Relaxed crystal structures

MoB3 (R-3m), relaxed in PBEsol:
{"group": "R-3m", "cell": {"a": 5.202, "c": 9.254}, "sites": [["Mo", "6c", 0, 0, 0.1648], ["B", "18f", 0.335, 0, 0]]}

WMo7 (R-3m), relaxed in r2SCAN:
{"group": "R-3m", "cell": {"a": 8.918, "c": 10.924}, "sites": [["W", "6c", 0, 0, 0.1252], ["Mo", "6c", 0, 0, 0.3751], ["Mo", "18h", 0.1665, 0.8335, 0.4583], ["Mo", "18h", 0.1666, 0.8334, 0.7083]]}

Mo7Cr (R-3m), relaxed in r2SCAN:
{"group": "R-3m", "cell": {"a": 8.844, "c": 10.837}, "sites": [["Mo", "6c", 0, 0, 0.125], ["Mo", "18h", 0.1665, 0.8335, 0.4582], ["Mo", "18h", 0.1661, 0.8339, 0.7083], ["Cr", "6c", 0, 0, 0.3764]]}

MoCr7 (R-3m), relaxed in r2SCAN:
{"group": "R-3m", "cell": {"a": 8.448, "c": 10.358}, "sites": [["Mo", "6c", 0, 0, 0.1256], ["Cr", "6c", 0, 0, 0.3762], ["Cr", "18h", 0.1661, 0.8339, 0.4581], ["Cr", "18h", 0.1661, 0.8339, 0.7079]]}

MoCr7 (R-3m), no spin, relaxed in r2SCAN:
{"group": "R-3m", "cell": {"a": 8.132, "c": 9.994}, "sites": [["Mo", "6c", 0, 0, 0.1286], ["Cr", "6c", 0, 0, 0.3781], ["Cr", "18h", 0.1646, 0.8354, 0.4574], ["Cr", "18h", 0.165, 0.835, 0.7067]]}
